Relaxed structures from a DFT study of an adlayer of MeCp on Si-terminated ZrSi2(021) (axes c < a < b)

They can include metastable forms and reference structures, such as a clean host or a free molecule. Learned potentials proposed many of the starting structures, and made any amorphous part.

A slab (C6H7Si36Zr18), relaxed in rev-vdW-DF2 with the first 30 atoms held:
67
Lattice="9.9472 0 0 -3.7619 9.2084 0 0 0 27.5" pbc="T T F"
Si 2.498 0.55 6
Si 4.559 3.619 6
Si 6.621 6.689 6
Si 7.399 1.712 6.352
Si -0.487 4.781 6.352
Si 1.575 7.851 6.352
Zr 9.669 0.187 7.045
Zr 1.783 3.256 7.045
Zr 3.845 6.326 7.045
Zr 4.782 1.242 7.301
Zr 6.844 4.311 7.301
Zr -1.041 7.381 7.301
Si -0.833 2.787 7.993
Si 1.229 5.856 7.993
Si 3.291 8.926 7.993
Si 2.007 0.879 8.345
Si 4.068 3.949 8.345
Si 6.13 7.018 8.345
Si 5.917 2.707 9.291
Si -1.969 5.777 9.291
Si 0.093 8.846 9.291
Si 8.756 0.8 9.642
Si 0.871 3.869 9.642
Si 2.932 6.939 9.642
Zr 3.141 2.345 10.335
Zr 5.202 5.414 10.335
Zr -2.683 8.484 10.335
Zr 6.14 0.33 10.591
Zr 8.202 3.4 10.591
Zr 0.316 6.469 10.591
Si 0.514 1.891 11.272
Si 2.569 4.949 11.271
Si 4.63 8.029 11.315
Si 5.405 3.035 11.648
Si -2.458 6.107 11.632
Si -0.407 9.197 11.651
Si 7.247 1.797 12.571
Si -0.645 4.887 12.587
Si 1.433 7.965 12.589
Si 2.278 2.935 12.989
Si 4.308 5.987 13.025
Si -3.545 9.094 13.072
Zr 4.573 1.387 13.641
Zr 6.637 4.426 13.587
Zr -1.219 7.522 13.588
Zr -0.378 2.5 13.849
Zr 1.667 5.547 13.854
Zr 3.728 8.629 13.943
Si 6.079 7.048 14.395
Si 1.863 1.045 14.538
Si 3.876 4.044 14.54
Si 7.029 1.995 14.892
Si -0.88 5.044 14.922
Si 1.155 8.091 14.915
H 3.566 6.707 16.268
C 5.798 7.125 16.357
C 4.351 7.447 16.407
H 6.112 6.139 16.729
C 6.454 8.31 16.93
C 4.209 8.734 16.897
H -0.704 2.204 17.037
H 7.021 0.016 17.11
H -2.417 8.407 17.071
C 9.278 0.061 17.225
C -0.424 1.426 17.773
H 0.634 1.575 18.026
H 8.913 1.611 18.671

A slab (C6H7Si36Zr18), relaxed in rev-vdW-DF2 with the first 30 atoms held:
67
Lattice="9.9472 0 0 -3.7619 9.2084 0 0 0 27.5" pbc="T T F"
Si 2.498 0.55 6
Si 4.559 3.619 6
Si 6.621 6.689 6
Si 7.399 1.712 6.352
Si -0.487 4.781 6.352
Si 1.575 7.851 6.352
Zr 9.669 0.187 7.045
Zr 1.783 3.256 7.045
Zr 3.845 6.326 7.045
Zr 4.782 1.242 7.301
Zr 6.844 4.311 7.301
Zr -1.041 7.381 7.301
Si -0.833 2.787 7.993
Si 1.229 5.856 7.993
Si 3.291 8.926 7.993
Si 2.007 0.879 8.345
Si 4.068 3.949 8.345
Si 6.13 7.018 8.345
Si 5.917 2.707 9.291
Si -1.969 5.777 9.291
Si 0.093 8.846 9.291
Si 8.756 0.8 9.642
Si 0.871 3.869 9.642
Si 2.932 6.939 9.642
Zr 3.141 2.345 10.335
Zr 5.202 5.414 10.335
Zr -2.683 8.484 10.335
Zr 6.14 0.33 10.591
Zr 8.202 3.4 10.591
Zr 0.316 6.469 10.591
Si 0.506 1.881 11.272
Si 2.567 4.955 11.317
Si 4.636 8.025 11.27
Si 5.425 3.037 11.634
Si -2.467 6.125 11.647
Si -0.421 9.177 11.651
Si 7.241 1.82 12.585
Si -0.625 4.89 12.576
Si 1.414 7.939 12.585
Si 4.334 6.019 13.028
Si -3.56 9.061 12.981
Si 2.251 2.914 13.079
Zr 4.582 1.355 13.591
Zr 6.66 4.459 13.589
Zr -1.257 7.521 13.636
Zr 3.739 8.638 13.85
Zr -0.393 2.476 13.855
Zr 1.674 5.565 13.938
Si 4.021 3.982 14.429
Si 1.789 0.94 14.529
Si 5.971 7.165 14.534
Si 7.015 1.973 14.92
Si -0.888 5.018 14.897
Si 1.189 8.149 14.908
H 3.404 6.489 16.188
C 3.878 4.277 16.397
C 3.018 5.487 16.362
H 4.126 1.409 16.636
H 4.915 4.391 16.743
C 1.771 5.144 16.861
C 3.053 3.241 17.05
H 0.95 5.838 17.03
C 1.798 3.76 17.26
C 3.563 1.901 17.45
H 2.748 1.227 17.748
H 0.952 3.213 17.676
H 4.268 1.994 18.294

A slab (C6H7Si36Zr18), relaxed in rev-vdW-DF2 with the first 30 atoms held:
67
Lattice="9.9472 0 0 -3.7619 9.2084 0 0 0 27.5" pbc="T T F"
Si 2.498 0.55 6
Si 4.559 3.619 6
Si 6.621 6.689 6
Si 7.399 1.712 6.352
Si -0.487 4.781 6.352
Si 1.575 7.851 6.352
Zr 9.669 0.187 7.045
Zr 1.783 3.256 7.045
Zr 3.845 6.326 7.045
Zr 4.782 1.242 7.301
Zr 6.844 4.311 7.301
Zr -1.041 7.381 7.301
Si -0.833 2.787 7.993
Si 1.229 5.856 7.993
Si 3.291 8.926 7.993
Si 2.007 0.879 8.345
Si 4.068 3.949 8.345
Si 6.13 7.018 8.345
Si 5.917 2.707 9.291
Si -1.969 5.777 9.291
Si 0.093 8.846 9.291
Si 8.756 0.8 9.642
Si 0.871 3.869 9.642
Si 2.932 6.939 9.642
Zr 3.141 2.345 10.335
Zr 5.202 5.414 10.335
Zr -2.683 8.484 10.335
Zr 6.14 0.33 10.591
Zr 8.202 3.4 10.591
Zr 0.316 6.469 10.591
Si 0.511 1.891 11.279
Si 2.577 4.957 11.276
Si 4.63 8.033 11.28
Si 5.425 3.038 11.648
Si -2.486 6.118 11.645
Si -0.399 9.181 11.642
Si 7.245 1.828 12.601
Si -0.655 4.887 12.564
Si 1.409 7.969 12.583
Si 2.241 2.964 12.972
Si 4.339 6.07 13.024
Si -3.64 9.031 12.969
Zr 6.627 4.476 13.629
Zr -1.283 7.52 13.604
Zr 4.576 1.378 13.659
Zr -0.382 2.504 13.835
Zr 1.649 5.571 13.794
Zr 3.712 8.644 13.882
Si 1.927 0.955 14.39
Si 3.921 4.04 14.409
Si 5.946 7.158 14.571
Si 7.039 2.004 14.945
Si -0.863 5.045 14.886
Si 1.166 8.053 14.914
C 3.333 1.812 15.978
H 4.147 1.119 16.236
C 1.931 1.429 16.324
C 3.484 3.276 16.255
H 2.15 5.824 16.588
H 1.753 0.477 16.843
H 4.407 3.54 16.8
C 1.323 2.652 16.882
C 2.204 3.688 16.884
H 0.306 2.693 17.276
C 1.976 5.068 17.384
H 0.956 5.21 17.764
H 2.695 5.322 18.182

A slab (C6H7Si36Zr18), relaxed in rev-vdW-DF2 with the first 30 atoms held:
67
Lattice="9.9472 0 0 -3.7619 9.2084 0 0 0 27.5" pbc="T T F"
Si 2.498 0.55 6
Si 4.559 3.619 6
Si 6.621 6.689 6
Si 7.399 1.712 6.352
Si -0.487 4.781 6.352
Si 1.575 7.851 6.352
Zr 9.669 0.187 7.045
Zr 1.783 3.256 7.045
Zr 3.845 6.326 7.045
Zr 4.782 1.242 7.301
Zr 6.844 4.311 7.301
Zr -1.041 7.381 7.301
Si -0.833 2.787 7.993
Si 1.229 5.856 7.993
Si 3.291 8.926 7.993
Si 2.007 0.879 8.345
Si 4.068 3.949 8.345
Si 6.13 7.018 8.345
Si 5.917 2.707 9.291
Si -1.969 5.777 9.291
Si 0.093 8.846 9.291
Si 8.756 0.8 9.642
Si 0.871 3.869 9.642
Si 2.932 6.939 9.642
Zr 3.141 2.345 10.335
Zr 5.202 5.414 10.335
Zr -2.683 8.484 10.335
Zr 6.14 0.33 10.591
Zr 8.202 3.4 10.591
Zr 0.316 6.469 10.591
Si 0.513 1.89 11.27
Si 2.566 4.947 11.269
Si 4.629 8.03 11.305
Si 5.402 3.035 11.649
Si -2.456 6.107 11.633
Si -0.41 9.194 11.657
Si 7.245 1.801 12.568
Si -0.644 4.888 12.589
Si 1.428 7.963 12.588
Si 2.279 2.941 12.989
Si 4.299 5.976 13.017
Si -3.541 9.101 13.059
Zr 4.571 1.385 13.647
Zr 6.64 4.425 13.584
Zr -1.229 7.518 13.609
Zr -0.378 2.492 13.854
Zr 1.671 5.55 13.863
Zr 3.738 8.636 13.914
Si 6.042 7.049 14.36
Si 1.861 1.059 14.545
Si 3.88 4.044 14.544
Si 7.032 1.99 14.889
Si -0.877 5.03 14.925
Si 1.173 8.087 14.916
C 5.64 7.144 16.303
H 5.466 6.08 16.534
H 3.46 7.776 16.529
C 4.513 8.06 16.613
H -2.127 7.373 16.89
C -3.136 7.784 16.921
C 5 9.137 17.332
C -3.52 8.977 17.475
H 8.331 2.021 17.612
H 6.908 0.952 17.739
H 0.898 0.489 17.962
C 7.981 1.034 17.958
H 8.114 1.014 19.052

A slab (C6H7Si36Zr18), relaxed in rev-vdW-DF2 with the first 30 atoms held:
67
Lattice="9.9472 0 0 -3.7619 9.2084 0 0 0 27.5" pbc="T T F"
Si 2.498 0.55 6
Si 4.559 3.619 6
Si 6.621 6.689 6
Si 7.399 1.712 6.352
Si -0.487 4.781 6.352
Si 1.575 7.851 6.352
Zr 9.669 0.187 7.045
Zr 1.783 3.256 7.045
Zr 3.845 6.326 7.045
Zr 4.782 1.242 7.301
Zr 6.844 4.311 7.301
Zr -1.041 7.381 7.301
Si -0.833 2.787 7.993
Si 1.229 5.856 7.993
Si 3.291 8.926 7.993
Si 2.007 0.879 8.345
Si 4.068 3.949 8.345
Si 6.13 7.018 8.345
Si 5.917 2.707 9.291
Si -1.969 5.777 9.291
Si 0.093 8.846 9.291
Si 8.756 0.8 9.642
Si 0.871 3.869 9.642
Si 2.932 6.939 9.642
Zr 3.141 2.345 10.335
Zr 5.202 5.414 10.335
Zr -2.683 8.484 10.335
Zr 6.14 0.33 10.591
Zr 8.202 3.4 10.591
Zr 0.316 6.469 10.591
Si 0.504 1.877 11.269
Si 2.567 4.96 11.306
Si 4.637 8.029 11.27
Si 5.429 3.037 11.632
Si -0.421 9.174 11.649
Si -2.471 6.125 11.656
Si 7.241 1.818 12.59
Si -0.633 4.893 12.588
Si 1.422 7.94 12.569
Si 2.239 2.907 13.021
Si -3.544 9.079 12.989
Si 4.343 6.031 13.059
Zr 4.579 1.355 13.585
Zr 6.657 4.449 13.604
Zr -1.251 7.524 13.647
Zr -0.391 2.48 13.862
Zr 1.674 5.564 13.917
Zr 3.746 8.632 13.856
Si 3.986 3.982 14.363
Si 1.818 0.975 14.546
Si 5.986 7.196 14.544
Si 7.008 1.964 14.926
Si -0.892 5.018 14.916
Si 1.212 8.127 14.89
C 3.601 4.067 16.308
H 1.382 4.542 16.52
H 3.503 2.996 16.552
C 2.41 4.901 16.611
H 5.757 4.453 16.905
C 4.721 4.79 16.931
C 2.815 6.009 17.334
C 4.249 5.951 17.485
H 0.892 6.909 17.715
H 2.253 8.063 17.666
H 4.851 6.717 17.974
C 1.952 7.046 17.968
H 2.055 6.997 19.065

A slab (C12H14Si36Zr18), relaxed in rev-vdW-DF2 with the first 30 atoms held:
80
Lattice="9.9472 0 0 -3.7619 9.2084 0 0 0 27.5" pbc="T T F"
Si 2.498 0.55 6
Si 4.559 3.619 6
Si 6.621 6.689 6
Si 7.399 1.712 6.352
Si -0.487 4.781 6.352
Si 1.575 7.851 6.352
Zr 9.669 0.187 7.045
Zr 1.783 3.256 7.045
Zr 3.845 6.326 7.045
Zr 4.782 1.242 7.301
Zr 6.844 4.311 7.301
Zr -1.041 7.381 7.301
Si -0.833 2.787 7.993
Si 1.229 5.856 7.993
Si 3.291 8.926 7.993
Si 2.007 0.879 8.345
Si 4.068 3.949 8.345
Si 6.13 7.018 8.345
Si 5.917 2.707 9.291
Si -1.969 5.777 9.291
Si 0.093 8.846 9.291
Si 8.756 0.8 9.642
Si 0.871 3.869 9.642
Si 2.932 6.939 9.642
Zr 3.141 2.345 10.335
Zr 5.202 5.414 10.335
Zr -2.683 8.484 10.335
Zr 6.14 0.33 10.591
Zr 8.202 3.4 10.591
Zr 0.316 6.469 10.591
Si 0.51 1.894 11.267
Si 2.559 4.946 11.266
Si 4.611 8.023 11.298
Si 5.429 3.016 11.633
Si -2.451 6.099 11.613
Si -0.378 9.184 11.634
Si 7.255 1.797 12.575
Si -0.631 4.883 12.559
Si 1.437 7.95 12.584
Si 2.252 2.948 12.98
Si 4.298 6.066 12.99
Si -3.61 9.085 13.067
Zr 6.642 4.438 13.56
Zr -1.24 7.515 13.566
Zr 4.602 1.38 13.668
Zr -0.385 2.523 13.796
Zr 1.653 5.552 13.792
Zr 3.7 8.635 13.923
Si 1.909 0.965 14.364
Si 6.067 7.049 14.368
Si 3.98 3.986 14.462
Si 7.086 2.028 14.901
Si -0.897 5.048 14.887
Si 1.117 8.067 14.914
C 3.722 2.282 15.954
C 2.391 1.604 16.19
H 4.639 1.756 16.26
C 5.652 7.066 16.308
C 3.577 3.718 16.386
H 3.377 7.221 16.358
H 5.722 5.988 16.532
C 4.334 7.691 16.582
H 2.488 0.661 16.756
C 1.553 2.652 16.827
H 1.577 5.891 16.832
C 2.212 3.829 16.958
H 4.394 4.168 16.97
C 6.612 7.908 17.041
H 0.516 2.491 17.133
H -2.262 7.719 17.065
C 4.518 8.799 17.384
H 6.222 0.175 17.636
C 1.692 5.079 17.579
C 5.937 8.934 17.642
H 7.389 1.519 17.762
C 7.225 0.453 17.993
H 0.707 4.921 18.038
H 0.195 0.517 18.247
H 2.388 5.46 18.346
H 7.243 0.354 19.091

A slab (C12H14Si36Zr18), relaxed in rev-vdW-DF2 with the first 30 atoms held:
80
Lattice="9.9472 0 0 -3.7619 9.2084 0 0 0 27.5" pbc="T T F"
Si 2.498 0.55 6
Si 4.559 3.619 6
Si 6.621 6.689 6
Si 7.399 1.712 6.352
Si -0.487 4.781 6.352
Si 1.575 7.851 6.352
Zr 9.669 0.187 7.045
Zr 1.783 3.256 7.045
Zr 3.845 6.326 7.045
Zr 4.782 1.242 7.301
Zr 6.844 4.311 7.301
Zr -1.041 7.381 7.301
Si -0.833 2.787 7.993
Si 1.229 5.856 7.993
Si 3.291 8.926 7.993
Si 2.007 0.879 8.345
Si 4.068 3.949 8.345
Si 6.13 7.018 8.345
Si 5.917 2.707 9.291
Si -1.969 5.777 9.291
Si 0.093 8.846 9.291
Si 8.756 0.8 9.642
Si 0.871 3.869 9.642
Si 2.932 6.939 9.642
Zr 3.141 2.345 10.335
Zr 5.202 5.414 10.335
Zr -2.683 8.484 10.335
Zr 6.14 0.33 10.591
Zr 8.202 3.4 10.591
Zr 0.316 6.469 10.591
Si 0.506 1.89 11.259
Si 2.557 4.949 11.306
Si 4.628 8.035 11.291
Si 5.431 3.018 11.621
Si -2.435 6.107 11.621
Si -0.401 9.172 11.642
Si 7.262 1.798 12.562
Si -0.609 4.878 12.572
Si 1.45 7.928 12.576
Si 2.26 2.904 13.049
Si -3.53 9.092 13.024
Si 4.308 6.001 13.063
Zr 6.673 4.432 13.55
Zr 4.591 1.34 13.587
Zr -1.214 7.513 13.606
Zr -0.379 2.477 13.833
Zr 1.67 5.539 13.922
Zr 3.749 8.659 13.88
Si 4.024 3.941 14.42
Si 6.076 7.076 14.377
Si 1.839 0.984 14.541
Si 7.012 2.014 14.879
Si -0.908 5.011 14.892
Si 1.178 8.119 14.894
H 3.044 6.342 16.235
C 5.665 7.307 16.312
C 3.816 4.198 16.396
C 2.818 5.298 16.423
H 3.557 8.239 16.437
H 4.505 1.45 16.622
H 5.37 6.281 16.58
C 4.637 8.341 16.609
H 4.841 4.407 16.737
C 1.652 4.809 16.982
H -2.125 7.26 17.018
C -3.081 7.784 17.023
C 3.152 3.07 17.075
H 0.753 5.392 17.171
C 8.957 0.109 17.406
C 3.848 1.804 17.436
C 1.859 3.438 17.363
H 8.62 2.231 17.475
C -3.369 8.97 17.639
H 3.143 0.995 17.669
H 1.107 2.798 17.823
H 7.192 1.253 17.868
C 8.283 1.308 17.98
H 1.082 0.359 18.234
H 4.5 1.961 18.314
H 8.521 1.415 19.051

A slab (C12H14Si36Zr18), relaxed in rev-vdW-DF2 with the first 30 atoms held:
80
Lattice="9.9472 0 0 -3.7619 9.2084 0 0 0 27.5" pbc="T T F"
Si 2.498 0.55 6
Si 4.559 3.619 6
Si 6.621 6.689 6
Si 7.399 1.712 6.352
Si -0.487 4.781 6.352
Si 1.575 7.851 6.352
Zr 9.669 0.187 7.045
Zr 1.783 3.256 7.045
Zr 3.845 6.326 7.045
Zr 4.782 1.242 7.301
Zr 6.844 4.311 7.301
Zr -1.041 7.381 7.301
Si -0.833 2.787 7.993
Si 1.229 5.856 7.993
Si 3.291 8.926 7.993
Si 2.007 0.879 8.345
Si 4.068 3.949 8.345
Si 6.13 7.018 8.345
Si 5.917 2.707 9.291
Si -1.969 5.777 9.291
Si 0.093 8.846 9.291
Si 8.756 0.8 9.642
Si 0.871 3.869 9.642
Si 2.932 6.939 9.642
Zr 3.141 2.345 10.335
Zr 5.202 5.414 10.335
Zr -2.683 8.484 10.335
Zr 6.14 0.33 10.591
Zr 8.202 3.4 10.591
Zr 0.316 6.469 10.591
Si 0.502 1.905 11.297
Si 2.575 4.969 11.266
Si 4.625 8.02 11.266
Si 5.446 3.042 11.633
Si -2.459 6.086 11.635
Si -0.388 9.171 11.613
Si 7.265 1.813 12.574
Si -0.63 4.871 12.584
Si 1.426 7.946 12.559
Si 2.196 2.937 12.989
Si 4.309 6.008 12.981
Si -3.59 9.114 13.066
Zr 4.589 1.381 13.559
Zr -1.241 7.515 13.568
Zr 6.649 4.426 13.668
Zr 1.672 5.578 13.793
Zr 3.705 8.61 13.795
Zr -0.41 2.515 13.922
Si 1.953 0.93 14.367
Si 6.014 7.077 14.365
Si 4.002 4.015 14.461
Si 6.987 1.881 14.9
Si -0.858 5.123 14.914
Si 1.176 8.129 14.887
C 5.492 4.9 15.954
C 5.61 6.388 16.192
C 1.771 1.319 16.304
H 6.328 4.253 16.256
H 0.65 3.306 16.375
C 4.11 4.485 16.385
H 2.776 1.723 16.513
C 0.642 2.237 16.595
H 1.342 5.484 16.83
H 6.522 6.659 16.754
C 4.323 6.761 16.833
C 1.437 0.088 17.041
H 4.009 3.558 16.969
C 3.487 5.703 16.96
H 4.078 7.78 17.142
H -1.692 8.408 17.052
C -0.266 1.591 17.409
C 2.131 5.7 17.578
C 0.229 0.254 17.66
H 8.283 3.202 17.698
H 7.554 1.576 17.765
C 8.45 2.166 18.025
H 1.891 6.672 18.031
H 2.049 4.915 18.349
H 5.9 8.719 18.269
H 8.535 2.156 19.125

A slab (C12H14Si36Zr18), relaxed in rev-vdW-DF2 with the first 30 atoms held:
80
Lattice="9.9472 0 0 -3.7619 9.2084 0 0 0 27.5" pbc="T T F"
Si 2.498 0.55 6
Si 4.559 3.619 6
Si 6.621 6.689 6
Si 7.399 1.712 6.352
Si -0.487 4.781 6.352
Si 1.575 7.851 6.352
Zr 9.669 0.187 7.045
Zr 1.783 3.256 7.045
Zr 3.845 6.326 7.045
Zr 4.782 1.242 7.301
Zr 6.844 4.311 7.301
Zr -1.041 7.381 7.301
Si -0.833 2.787 7.993
Si 1.229 5.856 7.993
Si 3.291 8.926 7.993
Si 2.007 0.879 8.345
Si 4.068 3.949 8.345
Si 6.13 7.018 8.345
Si 5.917 2.707 9.291
Si -1.969 5.777 9.291
Si 0.093 8.846 9.291
Si 8.756 0.8 9.642
Si 0.871 3.869 9.642
Si 2.932 6.939 9.642
Zr 3.141 2.345 10.335
Zr 5.202 5.414 10.335
Zr -2.683 8.484 10.335
Zr 6.14 0.33 10.591
Zr 8.202 3.4 10.591
Zr 0.316 6.469 10.591
Si 0.505 1.889 11.258
Si 2.558 4.954 11.291
Si 4.629 8.039 11.3
Si 5.433 3.015 11.625
Si -2.439 6.107 11.619
Si -0.396 9.182 11.644
Si 7.263 1.789 12.568
Si -0.618 4.879 12.57
Si 1.448 7.936 12.578
Si 2.26 2.902 13.029
Si -3.538 9.093 13.031
Si 4.317 6.021 13.056
Zr 4.595 1.352 13.614
Zr 6.672 4.427 13.551
Zr -1.212 7.519 13.586
Zr -0.373 2.485 13.838
Zr 1.655 5.53 13.88
Zr 3.74 8.635 13.906
Si 4.009 3.988 14.375
Si 6.104 7.08 14.386
Si 1.841 0.991 14.538
Si 7.04 1.998 14.89
Si -0.914 5.037 14.89
Si 1.172 8.104 14.9
C 3.672 4.29 16.318
C 5.792 7.26 16.337
H 3.508 7.221 16.439
H 1.952 5.806 16.491
C 2.304 4.776 16.629
H 4.486 4.984 16.573
C 4.424 7.784 16.602
H 5.983 6.226 16.677
H 4.623 2.329 16.952
C 3.745 2.973 16.977
C -3.267 8.239 16.993
H -2.18 8.165 17
C 4.519 8.947 17.338
H -0.426 3.239 17.366
C 1.643 3.819 17.371
C 9.685 0.02 17.552
H 6.186 0.184 17.582
C 2.537 2.699 17.558
H 7.264 1.599 17.746
C 0.263 3.896 17.929
H -0.142 4.916 17.876
C 7.166 0.519 17.95
H 0.111 0.894 18.082
H 2.282 1.784 18.091
H 7.186 0.399 19.047
H 0.246 3.566 18.98

A slab (C18H21Si36Zr18), relaxed in rev-vdW-DF2 with the first 30 atoms held:
93
Lattice="9.9472 0 0 -3.7619 9.2084 0 0 0 27.5" pbc="T T F"
Si 2.498 0.55 6
Si 4.559 3.619 6
Si 6.621 6.689 6
Si 7.399 1.712 6.352
Si -0.487 4.781 6.352
Si 1.575 7.851 6.352
Zr 9.669 0.187 7.045
Zr 1.783 3.256 7.045
Zr 3.845 6.326 7.045
Zr 4.782 1.242 7.301
Zr 6.844 4.311 7.301
Zr -1.041 7.381 7.301
Si -0.833 2.787 7.993
Si 1.229 5.856 7.993
Si 3.291 8.926 7.993
Si 2.007 0.879 8.345
Si 4.068 3.949 8.345
Si 6.13 7.018 8.345
Si 5.917 2.707 9.291
Si -1.969 5.777 9.291
Si 0.093 8.846 9.291
Si 8.756 0.8 9.642
Si 0.871 3.869 9.642
Si 2.932 6.939 9.642
Zr 3.141 2.345 10.335
Zr 5.202 5.414 10.335
Zr -2.683 8.484 10.335
Zr 6.14 0.33 10.591
Zr 8.202 3.4 10.591
Zr 0.316 6.469 10.591
Si 0.513 1.897 11.267
Si 2.558 4.945 11.267
Si 4.614 8.025 11.301
Si 5.442 3.023 11.634
Si -2.445 6.093 11.628
Si -0.378 9.171 11.634
Si 7.27 1.789 12.571
Si -0.628 4.877 12.555
Si 1.446 7.928 12.576
Si 2.25 2.937 12.986
Si 4.318 6.071 13.019
Si -3.612 9.07 13.062
Zr 4.619 1.371 13.639
Zr 6.649 4.433 13.571
Zr -1.237 7.514 13.568
Zr -0.373 2.53 13.804
Zr 1.638 5.532 13.807
Zr 3.68 8.63 13.941
Si 1.912 0.973 14.404
Si 3.981 3.986 14.443
Si 6.105 7.06 14.423
Si 7.107 2.03 14.89
Si 1.096 8.044 14.896
Si -0.839 5.011 15.025
C 3.836 2.213 15.884
H 4.77 1.65 16.068
C 2.538 1.551 16.244
C 5.559 7.36 16.302
C 3.78 3.623 16.389
H 3.342 6.87 16.35
C 4.11 7.619 16.516
H 2.696 0.564 16.715
H 5.891 6.388 16.716
H 4.688 4.041 16.849
C -1.088 4.996 17.02
C 6.221 8.506 16.953
H -2.649 8.628 16.986
C 1.832 2.552 17.079
C 2.529 3.711 17.18
H -0.255 4.292 17.199
C 3.958 8.781 17.248
H 7.152 3.518 17.34
H 1.84 5.743 17.318
H 1.807 8.896 17.416
C 9.037 0.127 17.483
H -0.048 6.961 17.527
H 0.874 2.361 17.566
C 7.59 4.483 17.596
C -0.887 6.292 17.709
H 6.428 1.205 17.823
C 6.476 0.105 17.88
H 9.211 1.059 18.021
C 2.178 4.921 17.975
H 3.054 5.3 18.523
C 7.118 5.367 18.528
C -1.91 6.495 18.585
H 1.372 4.724 18.694
H 2.698 9.046 18.952
H 5.354 4.308 19.183
H 5.196 6.089 19.179
H -2.045 7.366 19.228
C 5.889 5.25 19.371
H 6.14 5.29 20.444

A slab (C18H21Si36Zr18), relaxed in rev-vdW-DF2 with the first 30 atoms held:
93
Lattice="9.9472 0 0 -3.7619 9.2084 0 0 0 27.5" pbc="T T F"
Si 2.498 0.55 6
Si 4.559 3.619 6
Si 6.621 6.689 6
Si 7.399 1.712 6.352
Si -0.487 4.781 6.352
Si 1.575 7.851 6.352
Zr 9.669 0.187 7.045
Zr 1.783 3.256 7.045
Zr 3.845 6.326 7.045
Zr 4.782 1.242 7.301
Zr 6.844 4.311 7.301
Zr -1.041 7.381 7.301
Si -0.833 2.787 7.993
Si 1.229 5.856 7.993
Si 3.291 8.926 7.993
Si 2.007 0.879 8.345
Si 4.068 3.949 8.345
Si 6.13 7.018 8.345
Si 5.917 2.707 9.291
Si -1.969 5.777 9.291
Si 0.093 8.846 9.291
Si 8.756 0.8 9.642
Si 0.871 3.869 9.642
Si 2.932 6.939 9.642
Zr 3.141 2.345 10.335
Zr 5.202 5.414 10.335
Zr -2.683 8.484 10.335
Zr 6.14 0.33 10.591
Zr 8.202 3.4 10.591
Zr 0.316 6.469 10.591
Si 0.504 1.886 11.254
Si 2.565 4.956 11.3
Si 4.628 8.036 11.267
Si 5.447 3.023 11.641
Si -2.441 6.096 11.64
Si -0.394 9.166 11.638
Si 7.261 1.806 12.594
Si -0.602 4.871 12.575
Si 1.465 7.923 12.569
Si 2.263 2.934 13.009
Si -3.542 9.097 12.976
Si 4.326 5.983 13.106
Zr 4.594 1.334 13.556
Zr 6.675 4.436 13.601
Zr -1.204 7.515 13.611
Zr -0.384 2.471 13.85
Zr 3.76 8.647 13.847
Zr 1.669 5.557 13.925
Si 1.884 0.966 14.438
Si 4.003 3.888 14.436
Si 6.101 7.133 14.398
Si -0.886 5.011 14.896
Si 1.216 8.141 14.893
Si 7.101 1.899 15.08
C 5.446 7.687 16.203
H 4.364 7.974 16.223
C 3.41 4.062 16.317
H 0.105 0.556 16.542
H 2.977 6.302 16.482
C 2.6 5.287 16.582
H 4.378 4.087 16.846
H 5.311 5.495 16.824
C 6.346 8.707 16.786
H 2.925 1.931 16.929
C 2.611 2.972 16.918
C 6.625 2.235 17.009
H 5.861 3.02 16.975
C 5.791 6.452 16.962
C 1.479 4.933 17.304
H 5.326 0.4 17.373
C 1.488 3.496 17.488
H 8.443 3.506 17.493
C 6.237 0.946 17.619
H -0.539 5.633 17.611
C 7.891 2.59 17.689
H 0.7 6.905 17.653
C -2.776 8.126 17.718
C 6.827 6.725 17.809
C 0.493 5.861 17.925
H 0.717 2.937 18.016
H -0.73 8.734 18.007
C 7.213 0.536 18.487
C 8.236 1.571 18.528
H 7.313 6 18.463
C -1.707 8.803 18.515
H 1.838 0.663 18.658
H 0.525 5.768 19.024
H 4.381 7.86 18.968
H 9.141 1.508 19.136
H 2.604 7.861 19.098
C 3.507 8.467 19.259
H -1.591 8.339 19.506
H 3.6 8.659 20.341
